Relaxed structures: amorphous Hf52Nb23Al14La11 oxide

A learned potential made each cell by melting and quenching, and DFT then relaxed it at 0 K.

A cell of the glass, with its volume free (Al4Hf17La4Nb8O66), relaxed in r2SCAN+rVV10:
99
Lattice="11.0294 0 0 0 11.0294 0 0 0 11.0294" pbc="T T T"
Nb 6.51 1.904 0.005
Al 0.784 8.619 0.094
O 8.068 5.847 0.353
O 10.246 7.909 0.377
O 7.589 8.372 0.397
O 7.521 0.311 0.618
Hf 9.232 4.137 0.615
Hf 6.072 9.889 0.555
La 10.352 0.771 0.948
Hf 6.191 5.238 0.894
O 3.936 10.086 0.869
O 2.394 4.567 1.322
O 4.763 6.634 1.309
O 0.969 9.758 1.396
O 10.699 3.077 1.516
Hf 2.728 6.562 1.46
Nb 8.904 7.278 1.452
O 5.537 1.944 1.68
O 7.507 3.772 1.825
O 2.585 1.033 1.901
Hf 3.556 2.856 1.91
O 9.972 5.588 1.924
Hf 2.591 10.098 2.536
O 5.004 4.323 2.6
Hf 0.648 4.549 2.594
O 6.079 9.375 2.599
O 7.088 6.788 2.726
O 3.29 8.155 2.752
O 1.287 6.453 2.883
O 9.713 0.329 2.976
Hf 5.202 7.513 3.109
O 9.393 7.973 3.187
Hf 6.533 2.911 3.434
O 2.223 3.428 3.537
O 6.999 0.861 3.715
O 4.208 10.608 3.795
O 4.449 2.34 3.936
O 1.552 10.031 4.252
Nb 6.148 10.351 4.325
O 8.424 2.784 4.444
O 11.016 4.199 4.465
O 4.528 6.254 4.531
Hf 8.026 7.568 4.595
Hf 9.076 0.824 4.669
Al 3.962 0.954 4.845
Hf 4.12 4.301 4.836
La 0.669 7.913 4.821
Al 1.273 2.933 5.027
O 8.27 5.696 5.038
O 5.995 8.268 4.955
O 7.907 9.883 5.011
O 5.994 3.804 5.198
O 10.91 1.797 5.336
O 2.379 1.375 5.385
O 10.326 10.357 5.539
Hf 9.297 4.195 5.619
O 5.331 0.356 5.816
O 2.341 6.807 5.937
Nb 1.008 0.058 5.971
O 2.325 3.964 6.044
O 9.424 7.958 6.016
Hf 4.715 7.147 6.504
O 1.557 9.404 6.752
O 8.498 0.594 6.935
O 4.316 5.001 6.865
O 10.592 5.254 6.863
Nb 8.972 9.597 6.975
O 4.193 8.956 7.118
O 8.5 3.589 7.435
Nb 2.321 5.482 7.389
O 6.383 6.726 7.498
O 0.961 0.771 7.67
O 7.381 9.186 7.9
La 5.488 10.684 8.14
O 0.958 7.134 8.234
O 10.188 9.775 8.224
La 6.161 4.438 8.251
O 3.521 6.81 8.283
Hf 2.49 8.649 8.357
Hf 8.616 1.891 8.497
Nb 10.562 5.918 8.596
O 1.407 4.703 8.72
O 6.657 1.874 8.835
O 9.011 6.951 8.818
O 3.313 10.54 9.115
Al 0.334 10.985 9.083
Hf 7.106 7.598 9.343
O 9.902 0.82 9.582
O 1.062 9.442 9.635
O 5.706 8.987 9.845
O 10.136 4.695 9.969
O 6.046 6.047 9.972
O 5.319 0.5 10.437
O 1.286 0.775 10.461
O 8.351 2.61 10.563
O 5.817 3.702 10.685
Nb 3.113 0.528 10.789
O 3.525 2.322 10.932
O 2.019 7.414 10.947

A cell of the glass, with its volume free (Al5Hf18La3Nb8O68), relaxed in r2SCAN+rVV10:
102
Lattice="10.9965 0 0 0 10.9965 0 0 0 10.9965" pbc="T T T"
O 8.783 9.106 0.007
O 1.787 3.293 0.092
O 3.157 10.443 0.055
O 7.298 1.754 0.225
Hf 4.869 0.377 0.417
Hf 7.105 5.755 0.615
O 9.092 5.929 0.634
O 3.914 2.22 0.713
O 5.899 4.133 0.737
Nb 1.775 5.115 0.886
La 3.331 8.216 0.855
Hf 6.892 8.927 0.868
Hf 0.15 2.302 1.139
O 0.828 0.295 1.327
O 5.735 7.205 1.402
La 10.418 7.673 1.575
O 9.345 2.263 1.919
O 4.98 9.726 1.926
O 7.684 10.567 1.988
O 1.818 6.713 2.05
O 5.671 1.229 2.155
Hf 4.937 3.122 2.187
O 3.275 4.38 2.242
Nb 7.676 1.48 2.314
O 0.686 4.26 2.262
O 7.895 8.126 2.546
O 7.372 5.619 2.617
O 1.192 2.014 3.033
O 2.173 9.157 2.976
O 10.263 9.665 3.155
O 6.882 3.07 3.26
Hf 0.984 10.883 3.302
Hf 6.165 7.119 3.423
O 4.168 7.552 3.439
Nb 2.14 3.577 3.659
Hf 8.389 9.685 3.805
O 3.858 2.653 3.869
Hf 4.23 9.689 3.859
O 8.382 0.808 3.993
Al 7.504 4.56 3.976
Hf 2.123 7.323 4.041
O 0.121 7.184 4.112
O 2.801 0.191 4.194
O 6.242 8.914 4.485
O 2.36 5.355 4.605
O 5.998 5.404 4.647
O 5.187 0.249 4.816
O 10.938 0.629 4.97
O 8.864 4.931 4.976
O 8.537 8.012 5.192
Nb 3.892 1.349 5.511
O 2.128 2.95 5.56
O 3.111 8.599 5.566
Nb 10.054 6.827 5.82
Nb 9.39 0.927 5.882
O 8.341 2.57 6.031
O 8.351 10.374 5.981
O 0.257 5.313 6.187
O 5.155 2.425 6.405
Al 5.726 5.449 6.384
Hf 2.022 4.693 6.633
Nb 7.064 8.713 6.602
Al 8.758 4.427 6.699
O 6.266 7.081 6.755
O 3.262 0.27 6.913
Al 6.786 2.601 6.931
O 0.053 7.999 6.851
O 4.052 5.333 6.97
O 6.925 4.358 7.06
O 5.608 9.723 7.113
O 8.958 6.158 7.216
Hf 3.628 9.36 7.343
O 10.049 1.163 7.651
O 9.844 3.872 8.049
O 1.987 6.335 8.244
O 8.018 9.001 8.215
O 1.834 3.554 8.32
O 7.267 1.966 8.472
O 2.217 9.316 8.717
O 4.379 7.671 8.768
Hf 0.601 8.073 8.816
Hf 0.11 2.434 8.867
Nb 3.721 6.003 8.9
O 10.673 9.793 9.122
O 1.83 1.197 9.243
O 4.57 4.147 9.307
O 9.895 7.118 9.373
La 8.495 0.162 9.59
O 4.878 1.498 9.603
Al 8.471 8.055 9.597
Hf 3.2 2.593 9.738
Hf 9.619 5.119 9.779
O 7.647 4.628 9.884
Hf 6.36 3.014 9.958
O 7.053 7.373 10.342
Hf 1.152 10.588 10.341
O 10.582 1.085 10.401
O 10.352 3.439 10.511
O 6.261 10.233 10.506
O 0.533 5.767 10.723
O 3.257 5.971 10.78
O 1.052 8.546 10.978

A cell of the glass, with its volume free (Al5Hf17La4Nb7O65), relaxed in r2SCAN+rVV10:
98
Lattice="10.7814 0 0 0 10.7814 0 0 0 10.7814" pbc="T T T"
Hf 6.416 0.644 0.325
O 9.515 3.646 0.299
Hf 3.195 1.303 0.376
Al 7.757 3.639 0.415
O 4.347 8.369 0.417
O 1.665 8.73 0.387
O 4.804 5.113 0.751
Al 8.415 6.678 1.016
Nb 0.223 10.123 1.025
O 10.11 6.283 1.109
O 4.676 0.081 1.29
Hf 3.055 4.408 1.34
O 7.34 2.258 1.393
O 8.014 10.702 1.424
O 0.827 3.368 1.511
O 7.877 5.043 1.475
O 2.005 6.075 1.492
O 1.877 0.33 1.642
O 10.382 1.064 1.777
O 7.427 7.574 2.106
O 10.041 9.053 2.141
Nb 10.026 4.457 2.188
Al 8.697 1.423 2.319
O 3.033 2.489 2.289
Nb 4.515 9.111 2.344
Al 1.215 1.835 2.497
O 4.611 7.304 2.903
Hf 8.003 9.302 2.898
O 9.238 3.035 2.992
La 6.062 5.473 2.971
O 6.048 9.697 3.191
O 3.777 4.657 3.275
O 3.051 9.393 3.44
O 0.634 4.888 3.588
O 8.992 5.63 3.64
O 8.669 0.418 3.824
La 2.528 6.622 4.005
Al 3.611 3.061 4.168
O 1.225 1.646 4.25
O 3.817 1.291 4.53
O 0.424 10.056 4.546
O 8.545 8.805 4.829
Nb 10.215 5.56 4.998
O 0.466 7.157 5.013
Hf 2.432 10.653 5.049
O 5.256 3.3 5.087
O 6.769 5.818 5.126
Nb 9.647 10.434 5.319
O 2.549 3.644 5.495
O 5.825 8.379 5.558
O 2.423 8.516 5.915
Hf 5.295 1.304 6.003
O 10.234 3.953 5.992
O 4.159 6.396 6.035
Hf 1.006 2.628 6.123
Hf 7.531 7.495 6.147
O 4.2 10.293 6.198
O 7.187 0.789 6.293
Hf 5.616 4.878 6.442
O 9.958 1.204 6.471
Nb 4.269 8.327 6.508
O 9.377 6.553 6.553
O 1.633 0.678 6.787
O 10.257 9.37 6.939
O 1.485 5.868 7.057
Hf 0.627 7.688 7.12
O 6.908 3.432 7.357
O 6.744 6.184 7.644
Hf 8.258 1.78 7.711
O 4.596 1.929 7.68
O 7.658 8.689 7.662
O 1.425 3.136 8.078
O 4.476 4.71 8.318
Hf 0.367 10.742 8.276
Hf 2.392 4.877 8.434
O 4.453 8.259 8.394
O 1.611 9.083 8.427
La 8.949 5.29 8.534
O 9.633 2.997 8.643
O 9.094 0.187 8.661
O 10.532 7.192 8.934
Hf 5.545 3.021 9.019
O 7.061 1.657 9.394
Hf 8.343 9.136 9.37
O 2.695 6.689 9.576
O 3.419 10.641 9.739
O 0.773 4.969 9.781
La 5.594 6.531 9.839
Nb 3.131 8.848 9.787
O 6.946 4.382 9.852
O 0.951 0.999 9.996
Hf 0.409 2.983 10.019
O 6.669 9.722 10.127
O 8.008 7.153 10.17
O 10.236 9.562 10.211
O 2.637 3.217 10.416
O 4.986 2.168 10.742
Hf 0.901 6.817 10.677

A cell of the glass, with its volume free (Al4Hf17La4Nb8O66), relaxed in r2SCAN+rVV10:
99
Lattice="10.8429 0 0 0 10.8429 0 0 0 10.8429" pbc="T T T"
Nb 5.159 7.306 0.041
O 3.319 1.716 0.054
O 10.117 5.093 0.186
O 5.773 3.225 0.267
Nb 0.432 0.362 0.431
Hf 3.653 3.769 0.494
O 1.613 4.195 0.489
O 5.849 10.724 0.48
La 8.673 8.28 0.585
Hf 3.881 10.629 0.728
O 3.919 8.456 0.809
La 7.782 1.419 1.032
O 1.833 10.03 1.039
O 9.624 2.927 1.161
O 9.805 10.534 1.228
O 6.282 6.804 1.415
O 1.04 1.79 1.613
Nb 1.741 7.903 1.622
Nb 0.178 4.03 1.777
O 2.322 6.272 2.086
O 10.804 7.837 2.167
O 3.909 0.821 2.466
O 3.626 3.557 2.454
O 6.284 2.408 2.697
O 7.44 0.053 2.867
O 10.079 5.364 2.855
O 8.072 7.997 2.878
Hf 2.348 2.002 3.154
Al 6.513 7.075 3.22
O 5.505 9.348 3.183
O 2.473 8.696 3.338
O 1.225 3.717 3.351
Hf 5.597 0.583 3.664
O 7.305 5.462 3.707
O 4.713 6.939 3.654
O 8.763 2.803 3.861
Nb 7.046 3.524 3.986
Nb 10.24 6.821 4.033
La 3.117 5.227 4.107
Hf 7.98 9.567 4.238
Nb 4.075 8.708 4.259
O 1.296 0.727 4.437
O 9.933 8.783 4.597
O 1.025 6.565 4.655
O 3.958 10.633 4.747
O 9.152 0.431 4.918
O 5.456 4.438 4.904
O 3.336 2.443 4.99
O 6.754 7.759 5.071
O 6.012 2.001 5.167
O 6.565 10.4 5.409
Hf 10.813 10.356 5.512
O 9.239 6.447 5.691
Hf 9.404 2.412 5.794
Al 4.686 3.246 5.943
O 7.9 3.9 5.94
Hf 7.146 5.806 5.87
Hf 2.682 0.733 6.034
O 0.167 3.611 6
O 4.01 8.347 6.139
O 3.342 4.378 6.641
O 1.683 9.918 6.573
O 5.346 6.098 6.791
O 10.736 1.104 6.868
Hf 6.395 0.885 6.973
O 4.347 0.602 7.124
Hf 5.743 8.112 7.177
O 9.673 9.545 7.247
O 8.288 1.495 7.37
O 5.622 2.935 7.439
Hf 1.449 3.808 7.446
O 7.514 7.111 7.494
Hf 9.477 7.6 7.509
O 2.259 1.987 7.734
O 0.523 7.099 7.798
O 6.38 9.862 7.964
Hf 4.197 5.427 8.338
Hf 9.714 0.375 8.517
La 2.23 8.721 8.484
O 2.179 5.437 8.636
O 10.768 4.138 8.766
O 4.456 7.518 8.774
Hf 3.876 1.497 8.914
O 5.979 1.217 9.142
O 6.175 5.179 9.104
O 4.042 3.531 9.249
Nb 6.361 3.379 9.354
O 9.516 7.228 9.507
O 0.413 10.224 9.542
O 3.564 10.413 9.544
Hf 0.442 6.022 9.634
O 8.167 3.123 9.723
Al 6.518 10.262 9.702
O 10.451 1.715 9.941
O 8.263 10.593 9.874
Al 9.839 3.451 10.153
O 6.554 8.45 10.175
O 1.45 7.525 10.567
O 4.15 5.689 10.653

A cell of the glass, with its volume free (Al5Hf18La3Nb8O68), relaxed in r2SCAN+rVV10:
102
Lattice="10.7984 0 0 0 10.7984 0 0 0 10.7984" pbc="T T T"
O 7.544 2.192 0.035
Al 10.147 9.897 0.031
O 2.642 3.611 0.146
Hf 1.142 6.977 0.095
O 3.199 1.096 0.159
O 2.856 8.817 0.193
O 5.09 2.757 0.351
Nb 9.868 4.402 0.463
O 5.579 7.729 0.558
Nb 7.208 6.823 0.879
Nb 6.302 1.009 0.971
O 6.252 4.963 1.078
Hf 4.06 4.534 1.217
O 0.686 5.175 1.178
O 3.104 6.453 1.325
Al 3.989 8.049 1.258
La 1.422 2.046 1.482
O 8.738 5.62 1.612
O 9.593 3.047 1.675
O 7.585 0.025 1.838
O 10.091 9.88 1.811
O 0.582 7.538 1.958
O 8.228 8.039 1.989
O 2.112 10.382 2.368
O 5.206 0.737 2.607
O 2.442 4.216 2.656
Al 8.569 9.678 2.848
O 4.456 8.683 2.866
O 7.211 2.43 3.002
Nb 1.61 5.97 2.982
O 6.581 6.533 3.04
O 4.8 3.861 3.075
Hf 6.732 4.413 3.177
Hf 0.694 9.316 3.246
O 0.391 2.434 3.355
Hf 9.055 6.547 3.452
Hf 3.678 10.732 3.591
Al 5.968 8.1 3.654
O 2.895 1.777 3.794
Hf 9.264 2.578 3.765
O 8.657 4.496 3.892
O 1.898 7.807 3.948
O 7.038 9.448 3.885
O 8.852 0.442 4.03
O 0.089 5.787 3.974
O 3.274 5.861 4.123
O 9.655 8.526 4.134
Hf 6.719 0.692 4.151
O 0.587 0.049 4.572
Al 1.311 1.812 4.74
Nb 3.609 3.891 4.746
O 4.976 0.322 5.194
O 6.414 4.539 5.242
O 8.029 6.771 5.173
O 5.368 7.685 5.246
O 1.899 3.635 5.347
Hf 3.344 7.48 5.334
O 3.107 9.557 5.407
O 7.511 1.9 5.594
O 10.339 2.252 5.563
O 4.58 2.765 5.88
Hf 9.861 0.293 6.023
Hf 9.06 8.193 6.225
O 2.076 1.262 6.295
O 4.244 5.384 6.322
Hf 6.267 6.26 6.41
O 0.004 9.305 6.606
O 8.23 9.924 6.61
Nb 3.536 0.107 6.788
Hf 6.433 3.068 6.764
O 2.196 6.938 6.816
La 0.679 3.128 7.5
O 9.516 4.591 7.528
O 10.15 7.106 7.593
O 7.704 7.299 7.554
O 5.017 10.568 7.824
O 10.197 1.096 7.857
O 6.795 4.862 7.917
Hf 1.059 8.156 7.914
O 5.085 7.206 7.953
O 2.449 9.628 8.05
O 7.695 2.46 8.339
Hf 3.656 5.799 8.279
O 2.733 3.895 8.351
O 5.238 2.691 8.518
Nb 8.859 5.899 8.533
O 2.829 1.208 8.575
La 6.522 9.117 8.856
O 2.203 6.788 9.24
Hf 9.056 1.541 9.424
Nb 3.63 2.611 9.581
Hf 6.494 3.729 9.845
O 10.404 3.051 9.933
O 4.644 4.924 9.879
O 10.362 6.014 9.917
O 0.377 8.688 9.929
O 8.725 10.405 9.933
Hf 2.283 10.45 9.973
O 8.26 4.724 10.071
O 7.912 7.343 10.067
O 0.516 0.424 10.558
O 5.741 10.629 10.551

A cell of the glass, with its volume free (Al5Hf17La4Nb7O65), relaxed in r2SCAN+rVV10:
98
Lattice="10.6624 0 0 0 10.6624 0 0 0 10.6624" pbc="T T T"
Al 0.229 3.584 0.149
Hf 3.205 10.295 0.105
O 0.028 5.447 0.337
Nb 7.073 10.204 0.323
O 3.848 1.544 0.503
O 5.219 9.671 0.51
O 1.83 3.351 0.843
O 9.024 10.059 0.83
O 7.187 1.327 0.864
O 0.205 8.277 0.994
O 1.424 10.626 1.113
O 8.301 6.828 1.223
O 9.519 3.519 1.316
O 4.77 3.855 1.282
O 2.348 6.55 1.318
O 5.453 6.811 1.319
Nb 3.192 2.78 1.907
O 7.091 9.049 1.925
O 3.4 9.618 2.117
Hf 9.05 5.204 2.213
La 9.214 1.466 2.273
Hf 9.213 8.465 2.335
Hf 5.078 8.581 2.399
O 7.035 4.503 2.73
Hf 5.121 5.296 2.663
O 3.187 4.508 2.956
O 1.915 1.797 3.108
O 10.171 6.717 3.113
Hf 1.72 10.225 3.148
Hf 1.898 6.212 3.235
O 10.338 10.114 3.151
O 4.685 1.701 3.296
O 0.718 4.546 3.472
O 3.972 6.935 3.641
O 1.707 8.277 3.683
O 7.514 0.875 3.8
O 6.411 6.567 4.127
O 5.354 9.654 4.052
O 9.023 4.604 4.161
O 8.456 8.732 4.206
Al 1.188 3.023 4.295
Nb 5.795 0.791 4.451
O 10.314 2.057 4.519
O 4.965 4.621 4.769
Hf 7.154 4.479 4.884
Al 10.406 5.543 4.927
O 2.724 2.986 5.246
O 1.315 6.417 5.235
O 1.678 10.228 5.249
O 6.379 2.669 5.399
Hf 7.517 7.609 5.49
Al 1.614 8.237 5.49
La 9.637 10.349 5.54
Hf 4.594 6.587 5.603
O 9.17 6.533 5.876
Al 9.818 2.823 6.043
O 0.426 4.103 5.965
Nb 4.236 3.349 6.226
O 6.619 10.6 6.348
O 4.619 1.404 6.365
O 5.684 8.098 6.361
O 8.433 3.918 6.511
O 6.553 5.703 6.498
O 3.072 7.889 6.506
O 0.207 8.569 6.555
O 8.733 1.503 6.724
O 3.585 5.268 6.826
O 8.203 8.66 7.12
La 2.539 0.622 7.194
O 0.37 1.815 7.16
Hf 6.833 1.713 7.286
Hf 1.642 4.591 7.682
Nb 9.777 7.449 7.748
O 2.999 3.018 7.798
O 0.073 5.928 7.791
O 5.77 3.426 7.853
Hf 6.226 9.303 7.955
Hf 7.456 4.761 8.083
O 4.206 9.664 8.42
Hf 3.516 7.691 8.517
Nb 9.848 1.838 8.687
O 8.264 6.486 8.757
O 9.608 10.66 8.756
O 8.124 2.792 8.858
O 5.39 7.306 8.945
O 6.474 0.516 8.988
O 0.371 3.581 9.022
O 2.23 6.088 9.072
O 0.07 8.182 9.239
O 1.771 0.069 9.289
O 7.353 8.799 9.668
O 6.696 4.923 10.01
O 2.633 8.383 10.172
La 5.802 2.755 10.298
Hf 0.134 10.008 10.322
Hf 6.851 6.86 10.404
O 10.365 1.671 10.537
Nb 1.156 6.902 10.643
